Relaxed structures from a DFT study of P substituting for Co at the Σ11 (113)[1-10] symmetric tilt grain boundary in fluorite CoSi2

They can include metastable forms and reference structures, such as a clean host or a free molecule. Learned potentials proposed many of the starting structures, and made any amorphous part.

A slab (60 Co and 120 Si atoms, net moment 2.4 μB), relaxed in r2SCAN with the first 26 atoms held:
180
Lattice="9.3966 6.233 0 -5.638 6.233 0 0 0 36.9" pbc="T T F"
Si 1.898 6.158 16.86
Si 3.777 12.391 16.86
Si -1.894 6.297 16.988
Si 5.623 6.297 16.988
Co -0.006 2.196 17.152
Co 1.874 8.429 17.152
Si -3.769 4.502 17.34
Si 3.748 4.502 17.34
Si -0.004 4.662 17.339
Si 1.875 10.895 17.339
Co -3.834 6.801 18.39
Co 3.683 6.801 18.39
Co 0.057 6.857 18.439
Co 7.574 6.857 18.439
Si -1.757 2.994 18.504
Si 1.75 2.966 18.503
Si 0.123 9.226 18.504
Si 3.63 9.199 18.503
Si -3.775 4.689 19.567
Si 3.742 4.689 19.567
Si 0.009 4.753 19.599
Si 1.889 10.986 19.599
Si -1.894 6.41 19.857
Si 5.624 6.41 19.857
Si 0.006 0.122 19.954
Si 1.886 6.355 19.954
Si -0.265 3.452 6.513
Si 1.962 9.528 6.485
Co 7.574 5.536 6.847
Co -0.069 5.613 6.9
Co 4.101 3.029 7.068
Si 0.23 7.849 7.082
Si 7.616 7.822 7.205
Si 3.704 7.913 7.302
Si 2.321 1.745 7.552
Si -2.026 5.982 7.868
Si 1.881 6.153 7.929
Si 5.746 6.133 7.969
Si 3.76 12.337 8.01
Co 0.224 2.113 8.311
Co 5.668 8.375 8.311
Co 1.882 8.395 8.56
Si -3.787 4.39 8.707
Si 3.739 4.513 8.69
Si 0.014 4.435 8.794
Si 1.897 10.656 8.801
Si -1.823 2.71 9.532
Si -0.06 8.982 9.516
Si 3.805 8.958 9.624
Si 1.854 2.751 9.734
Co -1.894 5.011 9.938
Co 1.919 4.97 9.947
Co 5.58 5.005 9.917
Co 3.778 11.233 9.993
Si 0.009 1.028 10.394
Si -1.939 7.247 10.36
Si 5.639 7.283 10.358
Si 1.888 7.224 10.453
Si -0.001 5.56 11.136
Si 7.495 5.575 11.126
Si -3.758 5.552 11.189
Si 3.763 5.584 11.191
Co -0.065 7.834 11.529
Co 1.881 1.595 11.635
Co 3.778 7.825 11.627
Co 7.517 7.837 11.56
Si -1.897 3.878 11.962
Si 1.879 3.889 12.011
Si 5.625 3.882 11.956
Si 3.776 10.098 11.995
Si -0.015 2.164 12.803
Si -1.885 8.387 12.839
Si 1.85 8.394 12.773
Si 5.656 8.391 12.816
Co -0.009 4.474 13.128
Co 1.87 10.696 13.115
Co -3.757 4.445 13.195
Co 3.759 4.448 13.18
Si -3.766 6.707 13.626
Si -0.011 6.729 13.587
Si 3.755 6.714 13.624
Si 7.521 6.72 13.589
Si 1.866 5.03 14.349
Si 5.644 5.024 14.348
Si 3.741 11.258 14.345
Si -1.872 5.028 14.356
Co -0.008 1.046 14.874
Co -1.877 7.265 14.888
Co 1.861 7.283 14.857
Co 5.644 7.258 14.878
Si 3.763 3.313 15.139
Si -0.012 3.354 15.067
Si 5.642 9.539 15.142
Si 1.866 9.589 15.062
Si 3.823 7.827 16.048
Si 1.944 1.594 16.057
Si 7.437 7.847 16.074
Si -0.081 7.851 16.078
Co -1.857 3.926 16.404
Co 1.845 3.88 16.382
Co 5.661 3.93 16.4
Co 3.725 10.111 16.383
Co 1.868 4.015 20.518
Co -1.877 4.079 20.5
Co 5.641 4.078 20.499
Co 3.748 10.249 20.518
Si 1.878 1.737 20.76
Si -0.006 8 20.758
Si 3.758 7.971 20.76
Si 7.511 8 20.757
Si -0.013 3.453 21.746
Si 3.764 3.459 21.744
Si 1.866 9.686 21.745
Si 5.643 9.692 21.745
Co -0.004 1.18 21.95
Co -1.882 7.415 21.93
Co 5.636 7.415 21.93
Co 1.876 7.413 21.95
Si -1.888 5.171 22.521
Si 1.877 5.163 22.509
Si 5.63 5.171 22.52
Si 3.756 11.397 22.509
Si -3.758 6.848 23.203
Si 3.76 6.848 23.203
Si -0.007 6.861 23.221
Si 7.511 6.861 23.221
Co -3.765 4.593 23.725
Co -0.001 4.601 23.704
Co 3.753 4.593 23.724
Co 1.878 10.834 23.704
Si -0.01 2.302 24.013
Si -1.891 8.521 24.03
Si 1.87 8.534 24.013
Si 5.626 8.521 24.03
Si -1.874 4.027 24.89
Si 1.869 4.009 24.887
Si 5.643 4.027 24.89
Si 3.748 10.242 24.887
Co 1.843 1.704 25.224
Co 3.723 7.938 25.225
Co 0.012 7.976 25.238
Co 7.529 7.976 25.239
Si -3.77 5.705 25.711
Si 0.033 5.728 25.675
Si 3.747 5.705 25.711
Si 7.55 5.728 25.675
Si -1.886 7.408 26.418
Si 5.631 7.407 26.418
Si -0.024 1.167 26.505
Si 1.855 7.4 26.505
Co 1.842 5.125 26.947
Co -1.815 5.177 26.904
Co 5.702 5.177 26.904
Co 3.721 11.359 26.947
Si 1.808 2.824 27.175
Si -1.876 2.875 27.232
Si 0.003 9.108 27.232
Si 3.688 9.057 27.176
Si -3.681 4.613 28.012
Si 3.836 4.613 28.012
Si -0.068 4.551 28.167
Si 1.812 10.784 28.167
Co -1.944 8.6 28.337
Co 5.573 8.599 28.338
Co -0.043 2.299 28.575
Co 1.836 8.532 28.575
Si 0.01 0.061 28.933
Si -1.862 6.331 28.938
Si 1.89 6.294 28.933
Si 5.656 6.331 28.938
Co 1.912 3.968 29.23
Co 3.792 10.2 29.229
Si 3.79 7.928 29.65
Si -0.124 8.046 29.569
Si 7.393 8.047 29.57
Si 1.911 1.695 29.65
Co -3.762 5.688 29.965
Co 3.756 5.688 29.964
Si 3.923 3.505 30.415
Si 5.802 9.738 30.415

A slab (59 Co, 1 P and 120 Si atoms, net moment 0.3 μB), relaxed in r2SCAN with the first 26 atoms held:
180
Lattice="9.3966 6.233 0 -5.638 6.233 0 0 0 36.9" pbc="T T F"
Si 1.898 6.158 16.86
Si 3.777 12.391 16.86
Si -1.894 6.297 16.988
Si 5.623 6.297 16.988
Co -0.006 2.196 17.152
Co 1.874 8.429 17.152
Si -3.769 4.502 17.34
Si 3.748 4.502 17.34
Si -0.004 4.662 17.339
Si 1.875 10.895 17.339
Co -3.834 6.801 18.39
Co 3.683 6.801 18.39
Co 0.057 6.857 18.439
Co 7.574 6.857 18.439
Si -1.757 2.994 18.504
Si 1.75 2.966 18.503
Si 0.123 9.226 18.504
Si 3.63 9.199 18.503
Si -3.775 4.689 19.567
Si 3.742 4.689 19.567
Si 0.009 4.753 19.599
Si 1.889 10.986 19.599
Si -1.894 6.41 19.857
Si 5.624 6.41 19.857
Si 0.006 0.122 19.954
Si 1.886 6.355 19.954
Si -0.046 3.308 6.502
Si 1.834 9.541 6.503
Co 0.043 5.593 6.836
Co 7.56 5.593 6.836
Si 0.107 7.9 7.226
Si 7.625 7.9 7.226
Si 1.733 1.738 7.258
Si 3.613 7.971 7.258
Si -1.784 6.137 7.973
Si 5.734 6.137 7.972
Si -5.604 6.228 7.971
Si 1.913 6.228 7.971
Co -1.922 8.365 8.243
Co 5.595 8.365 8.243
Co -0.018 2.237 8.614
Co 1.861 8.47 8.615
Si -3.781 4.382 8.699
Si 3.736 4.382 8.699
Si 0.026 4.478 8.771
Si 1.906 10.711 8.771
Si -1.976 2.723 9.588
Si 1.93 2.734 9.624
Si -0.096 8.956 9.588
Si 3.809 8.967 9.623
Co -1.923 5.004 9.906
Co 1.917 5.004 9.946
Co 5.594 5.003 9.905
Co 3.797 11.237 9.946
Si -1.897 7.276 10.334
Si 5.621 7.275 10.335
Si -0.006 0.996 10.457
Si 1.873 7.229 10.457
Si -0.017 5.571 11.121
Si 7.501 5.571 11.121
Si -3.75 5.572 11.177
Si 3.767 5.572 11.176
Co 1.9 1.593 11.616
Co -0.039 7.818 11.599
Co 3.779 7.826 11.616
Co 7.478 7.818 11.599
Si -1.896 3.873 11.955
Si 1.89 3.88 11.966
Si 5.621 3.873 11.955
Si 3.769 10.113 11.966
Si -0.014 2.16 12.794
Si -1.883 8.397 12.834
Si 1.866 8.393 12.794
Si 5.634 8.397 12.834
Co -0.008 4.466 13.111
Co 1.871 10.699 13.11
Co -3.758 4.452 13.177
Co 3.759 4.452 13.177
Si -3.767 6.714 13.621
Si 0 6.715 13.613
Si 3.751 6.714 13.621
Si 7.517 6.715 13.613
Si -1.875 5.024 14.346
Si 1.865 5.026 14.338
Si 5.642 5.024 14.346
Si 3.744 11.259 14.338
Co -0.007 1.047 14.874
Co -1.88 7.261 14.885
Co 1.872 7.281 14.874
Co 5.637 7.261 14.884
Si 3.762 3.315 15.136
Si -0.011 3.357 15.059
Si 5.642 9.548 15.136
Si 1.868 9.591 15.059
Si 1.946 1.595 16.058
Si 3.825 7.828 16.057
Si -0.082 7.85 16.076
Si 7.436 7.85 16.076
Co -1.856 3.93 16.399
Co 1.845 3.88 16.38
Co 5.661 3.929 16.399
Co 3.725 10.113 16.38
Co 1.868 4.013 20.515
Co -1.875 4.082 20.5
Co 5.641 4.074 20.494
Co 3.748 10.25 20.518
Si 1.881 1.736 20.766
Si -0.012 7.997 20.756
Si 3.752 7.972 20.763
Si 7.52 8.002 20.764
Si 3.764 3.449 21.736
Si 1.865 9.685 21.745
Si 5.645 9.697 21.744
Si -0.012 3.452 21.751
Co -1.882 7.409 21.934
Co 5.638 7.415 21.922
Co 0.006 1.178 21.96
Co 1.862 7.412 21.953
Si -1.885 5.169 22.531
Si 1.87 5.16 22.508
Si 5.63 5.171 22.51
Si 3.76 11.396 22.513
Si 3.758 6.842 23.178
Si -3.751 6.864 23.245
Si -0.015 6.863 23.241
Si 7.512 6.86 23.215
Co -3.758 4.597 23.729
Co 0.001 4.596 23.709
Co 3.752 4.586 23.698
Co 1.87 10.833 23.701
Si 0.015 2.297 24.035
Si -1.898 8.521 24.039
Si 1.845 8.532 24.021
Si 5.632 8.523 24.013
Si -1.87 4.038 24.908
Si 1.876 3.999 24.887
Si 5.631 4.018 24.881
Si 3.748 10.243 24.867
Co 3.729 7.937 25.181
Co 7.53 7.98 25.225
Co 1.875 1.723 25.295
Co -0.026 7.978 25.276
Si -3.764 5.71 25.719
Si 0.002 5.722 25.681
Si 3.749 5.707 25.669
Si 7.543 5.727 25.675
Si 1.868 7.383 26.448
Si 5.632 7.395 26.389
Si -0.022 1.152 26.48
Si -1.888 7.465 26.545
Co 1.847 5.117 26.91
Co -1.826 5.203 26.945
Co 5.676 5.164 26.89
Co 3.726 11.342 26.935
Si 3.727 9.048 27.119
Si -1.915 2.871 27.224
Si 1.836 2.838 27.302
Si 0.007 9.105 27.269
Si 3.781 4.596 27.928
Si -3.699 4.58 28.008
Si -0.001 4.487 28.081
Si 1.814 10.754 28.125
Co 5.545 8.549 28.34
Co -0.1 2.238 28.517
Co 1.919 8.496 28.463
Co -1.876 8.697 28.616
Si 1.91 6.234 28.884
Si 9.355 6.239 28.95
Si 5.654 6.276 28.915
Si -1.902 6.305 28.965
Co 3.782 10.131 29.208
Si 0.031 7.789 29.514
Si 1.819 1.689 29.589
Si 3.758 7.779 29.59
Si 7.371 7.988 29.553
Co 3.764 5.449 29.96
Co -3.792 5.661 29.951
Si 5.797 9.711 30.385
Si 4.964 3.503 30.608
P 2.785 3.438 30.692

A slab (59 Co, 1 P and 120 Si atoms, net moment 0.7 μB), relaxed in r2SCAN with the first 26 atoms held:
180
Lattice="9.3966 6.233 0 -5.638 6.233 0 0 0 36.9" pbc="T T F"
Si 1.898 6.158 16.86
Si 3.777 12.391 16.86
Si -1.894 6.297 16.988
Si 5.623 6.297 16.988
Co -0.006 2.196 17.152
Co 1.874 8.429 17.152
Si -3.769 4.502 17.34
Si 3.748 4.502 17.34
Si -0.004 4.662 17.339
Si 1.875 10.895 17.339
Co -3.834 6.801 18.39
Co 3.683 6.801 18.39
Co 0.057 6.857 18.439
Co 7.574 6.857 18.439
Si -1.757 2.994 18.504
Si 1.75 2.966 18.503
Si 0.123 9.226 18.504
Si 3.63 9.199 18.503
Si -3.775 4.689 19.567
Si 3.742 4.689 19.567
Si 0.009 4.753 19.599
Si 1.889 10.986 19.599
Si -1.894 6.41 19.857
Si 5.624 6.41 19.857
Si 0.006 0.122 19.954
Si 1.886 6.355 19.954
Si -0.046 3.308 6.503
Si 1.834 9.541 6.502
Co 0.043 5.592 6.836
Co 7.56 5.592 6.836
Si 0.107 7.9 7.226
Si 7.625 7.9 7.226
Si 1.733 1.738 7.259
Si 3.613 7.971 7.258
Si -1.783 6.137 7.972
Si 5.734 6.137 7.972
Si -5.604 6.227 7.971
Si 1.913 6.227 7.971
Co -1.922 8.365 8.243
Co 5.595 8.365 8.243
Co -0.018 2.237 8.615
Co 1.861 8.469 8.614
Si -3.781 4.382 8.699
Si 3.736 4.382 8.699
Si 0.026 4.477 8.771
Si 1.905 10.71 8.771
Si -1.976 2.723 9.588
Si 1.931 2.734 9.624
Si -0.096 8.955 9.588
Si 3.809 8.967 9.623
Co -1.923 5.003 9.905
Co 1.917 5.003 9.946
Co 5.594 5.003 9.905
Co 3.797 11.236 9.946
Si -1.897 7.275 10.334
Si 5.621 7.275 10.334
Si -0.006 0.995 10.457
Si 1.873 7.229 10.457
Si -0.017 5.571 11.12
Si 7.5 5.571 11.12
Si -3.75 5.572 11.176
Si 3.768 5.572 11.176
Co 1.9 1.593 11.616
Co -0.039 7.818 11.599
Co 3.779 7.826 11.616
Co 7.478 7.818 11.598
Si -1.896 3.873 11.955
Si 1.89 3.88 11.966
Si 5.621 3.873 11.955
Si 3.769 10.113 11.967
Si -0.014 2.16 12.794
Si -1.883 8.397 12.834
Si 1.866 8.393 12.794
Si 5.635 8.397 12.834
Co -0.008 4.466 13.11
Co 1.871 10.699 13.11
Co -3.758 4.452 13.177
Co 3.759 4.452 13.177
Si -3.767 6.714 13.621
Si 0 6.715 13.613
Si 3.751 6.714 13.621
Si 7.517 6.715 13.613
Si -1.875 5.024 14.346
Si 1.865 5.026 14.338
Si 5.642 5.024 14.346
Si 3.744 11.259 14.338
Co -0.007 1.048 14.874
Co -1.88 7.261 14.885
Co 1.873 7.281 14.874
Co 5.638 7.261 14.885
Si 3.762 3.315 15.136
Si -0.011 3.357 15.059
Si 5.642 9.548 15.136
Si 1.868 9.59 15.059
Si 1.946 1.595 16.058
Si 3.825 7.828 16.057
Si -0.081 7.85 16.075
Si 7.436 7.85 16.076
Co -1.856 3.929 16.399
Co 1.845 3.879 16.38
Co 5.661 3.929 16.399
Co 3.724 10.113 16.38
Co 1.869 4.016 20.518
Co -1.876 4.078 20.498
Co 5.64 4.077 20.499
Co 3.749 10.249 20.516
Si 1.88 1.737 20.764
Si -0.007 7.999 20.758
Si 3.756 7.971 20.758
Si 7.515 8.001 20.76
Si -0.012 3.451 21.746
Si 3.764 3.458 21.746
Si 1.868 9.685 21.744
Si 5.644 9.693 21.743
Co -1.881 7.416 21.936
Co 1.874 7.413 21.948
Co 5.635 7.415 21.926
Co 0 1.177 21.953
Si -1.886 5.172 22.52
Si 1.878 5.163 22.512
Si 5.632 5.172 22.518
Si 3.757 11.395 22.509
Si 3.759 6.847 23.199
Si -3.757 6.858 23.225
Si -0.006 6.86 23.225
Si 7.51 6.858 23.214
Co -3.764 4.595 23.722
Co 0.003 4.598 23.698
Co 3.755 4.596 23.721
Co 1.876 10.832 23.702
Si -0.002 2.302 24.02
Si -1.893 8.527 24.037
Si 1.869 8.533 24.013
Si 5.627 8.521 24.023
Si -1.869 4.021 24.881
Si 1.873 4.01 24.897
Si 5.64 4.027 24.891
Si 3.749 10.24 24.878
Co 3.726 7.937 25.213
Co 0.012 7.979 25.239
Co 7.525 7.969 25.226
Co 1.85 1.726 25.257
Si -3.771 5.711 25.706
Si 0.032 5.719 25.677
Si 3.754 5.7 25.721
Si 7.542 5.726 25.675
Si -1.884 7.392 26.41
Si 5.631 7.402 26.422
Si -0.021 1.161 26.486
Si 1.859 7.402 26.497
Co 1.86 5.136 26.941
Co -1.815 5.157 26.887
Co 5.694 5.166 26.906
Co 3.719 11.345 26.934
Si -1.887 2.868 27.218
Si 3.682 9.048 27.164
Si 0.023 9.112 27.243
Si 1.81 2.855 27.272
Si -3.68 4.637 28.013
Si 0.001 4.511 28.129
Si 3.797 4.598 28.055
Si 1.801 10.763 28.17
Co -1.888 8.556 28.344
Co 5.561 8.627 28.328
Co -0.081 2.254 28.541
Co 1.86 8.503 28.58
Si 0.005 0.044 28.928
Si -1.86 6.297 28.919
Si 5.666 6.336 28.918
Si 1.833 6.206 28.954
Co 3.778 10.207 29.217
Si 1.911 1.75 29.573
Si 3.787 7.926 29.641
Si -0.073 8.03 29.576
Si 7.374 8.036 29.555
Co -3.762 5.708 29.965
Co 3.761 5.734 30.026
Si 3.632 3.442 30.351
Si 5.8 9.752 30.39
P 1.992 4.927 31.001

A slab (59 Co, 1 P and 120 Si atoms), relaxed in r2SCAN with the first 26 atoms held:
180
Lattice="9.3966 6.233 0 -5.638 6.233 0 0 0 36.9" pbc="T T F"
Si 1.898 6.158 16.86
Si 3.777 12.391 16.86
Si -1.894 6.297 16.988
Si 5.623 6.297 16.988
Co -0.006 2.196 17.152
Co 1.874 8.429 17.152
Si -3.769 4.502 17.34
Si 3.748 4.502 17.34
Si -0.004 4.662 17.339
Si 1.875 10.895 17.339
Co -3.834 6.801 18.39
Co 3.683 6.801 18.39
Co 0.057 6.857 18.439
Co 7.574 6.857 18.439
Si -1.757 2.994 18.504
Si 1.75 2.966 18.503
Si 0.123 9.226 18.504
Si 3.63 9.199 18.503
Si -3.775 4.689 19.567
Si 3.742 4.689 19.567
Si 0.009 4.753 19.599
Si 1.889 10.986 19.599
Si -1.894 6.41 19.857
Si 5.624 6.41 19.857
Si 0.006 0.122 19.954
Si 1.886 6.355 19.954
Si -0.005 3.382 6.405
Si 1.898 9.301 6.387
P 7.552 5.496 6.643
Co 0.028 5.612 6.855
Si 1.795 1.863 7.216
Si 0.084 7.903 7.233
Si 7.527 8.195 7.169
Si 3.675 7.925 7.279
Si -1.805 6.128 7.993
Si 5.656 6.145 7.962
Si 1.898 6.227 7.971
Si 3.824 12.382 8.006
Co -1.919 8.384 8.247
Co 5.633 8.372 8.277
Co -0.039 2.128 8.444
Co 1.884 8.481 8.573
Si -3.78 4.393 8.697
Si 3.759 4.384 8.696
Si 0.011 4.418 8.764
Si 1.9 10.68 8.841
Si -1.911 2.721 9.622
Si 1.876 2.718 9.61
Si -0.077 8.946 9.588
Si 3.825 8.965 9.627
Co -1.918 5 9.928
Co 1.918 4.991 9.92
Co 5.625 5.009 9.897
Co 3.774 11.239 9.959
Si -1.906 7.28 10.332
Si -0.005 1.033 10.428
Si 1.879 7.23 10.437
Si 5.636 7.282 10.36
Si -0.006 5.569 11.109
Si -3.762 5.57 11.175
Si 3.77 5.566 11.159
Si 7.508 5.581 11.151
Co 1.891 1.599 11.611
Co -0.037 7.818 11.59
Co 3.776 7.823 11.617
Co 7.494 7.822 11.611
Si 5.623 3.876 11.948
Si -1.896 3.875 11.965
Si 1.891 3.881 11.954
Si 3.771 10.107 11.976
Si -0.006 2.162 12.796
Si -1.884 8.394 12.826
Si 1.863 8.392 12.79
Si 5.638 8.395 12.83
Co -0.004 4.47 13.107
Co 1.871 10.696 13.124
Co -3.758 4.453 13.183
Co 3.758 4.454 13.169
Si -3.765 6.719 13.613
Si -0.001 6.719 13.606
Si 3.75 6.713 13.618
Si 7.519 6.717 13.619
Si -1.872 5.029 14.346
Si 1.867 5.026 14.336
Si 5.64 5.024 14.345
Si 3.745 11.263 14.342
Co -0.004 1.048 14.877
Co -1.88 7.263 14.887
Co 1.872 7.278 14.874
Co 5.636 7.261 14.886
Si 3.76 3.317 15.13
Si -0.008 3.358 15.057
Si 5.642 9.546 15.138
Si 1.869 9.585 15.064
Si 1.947 1.595 16.058
Si 3.823 7.827 16.057
Si 7.436 7.849 16.077
Si -0.081 7.851 16.072
Co -1.855 3.929 16.398
Co 1.845 3.88 16.38
Co 5.66 3.929 16.399
Co 3.725 10.113 16.382
Co 1.869 4.016 20.518
Co -1.876 4.079 20.499
Co 5.641 4.078 20.499
Co 3.748 10.249 20.518
Si 1.878 1.738 20.759
Si -0.006 7.999 20.757
Si 3.757 7.971 20.759
Si 7.511 8 20.758
Si -0.013 3.453 21.745
Si 3.764 3.459 21.745
Si 1.866 9.686 21.745
Si 5.644 9.693 21.744
Co -0.004 1.18 21.95
Co -1.882 7.415 21.93
Co 5.636 7.415 21.93
Co 1.875 7.413 21.95
Si -1.888 5.171 22.521
Si 1.877 5.163 22.509
Si 5.63 5.171 22.52
Si 3.756 11.397 22.509
Si -3.758 6.849 23.203
Si 3.76 6.849 23.203
Si -0.007 6.861 23.221
Si 7.51 6.861 23.22
Co -3.765 4.593 23.724
Co -0.001 4.601 23.704
Co 3.752 4.594 23.724
Co 1.878 10.835 23.703
Si -0.01 2.301 24.013
Si -1.892 8.521 24.03
Si 1.869 8.535 24.013
Si 5.626 8.521 24.029
Si -1.875 4.027 24.89
Si 1.869 4.01 24.887
Si 5.643 4.027 24.89
Si 3.748 10.242 24.886
Co 1.843 1.705 25.225
Co 3.723 7.938 25.225
Co 0.011 7.976 25.238
Co 7.529 7.976 25.238
Si -3.77 5.705 25.711
Si 0.033 5.728 25.675
Si 3.747 5.705 25.712
Si 7.55 5.728 25.675
Si -1.886 7.407 26.418
Si 5.631 7.407 26.418
Si -0.024 1.166 26.504
Si 1.855 7.399 26.505
Co 1.841 5.125 26.945
Co -1.815 5.176 26.904
Co 5.702 5.176 26.904
Co 3.721 11.358 26.945
Si 1.808 2.824 27.177
Si -1.876 2.875 27.232
Si 0.004 9.108 27.232
Si 3.687 9.057 27.177
Si -3.681 4.613 28.015
Si 3.836 4.613 28.015
Si -0.068 4.549 28.167
Si 1.812 10.783 28.167
Co -1.944 8.598 28.338
Co 5.573 8.598 28.337
Co -0.043 2.297 28.575
Co 1.836 8.53 28.575
Si 0.012 0.059 28.933
Si -1.862 6.331 28.939
Si 1.891 6.292 28.933
Si 5.655 6.331 28.939
Co 1.913 3.968 29.231
Co 3.792 10.201 29.231
Si -0.124 8.045 29.567
Si 7.393 8.045 29.567
Si 1.912 1.696 29.654
Si 3.791 7.929 29.654
Co -3.761 5.688 29.969
Co 3.757 5.688 29.97
Si 3.923 3.504 30.416
Si 5.802 9.736 30.416
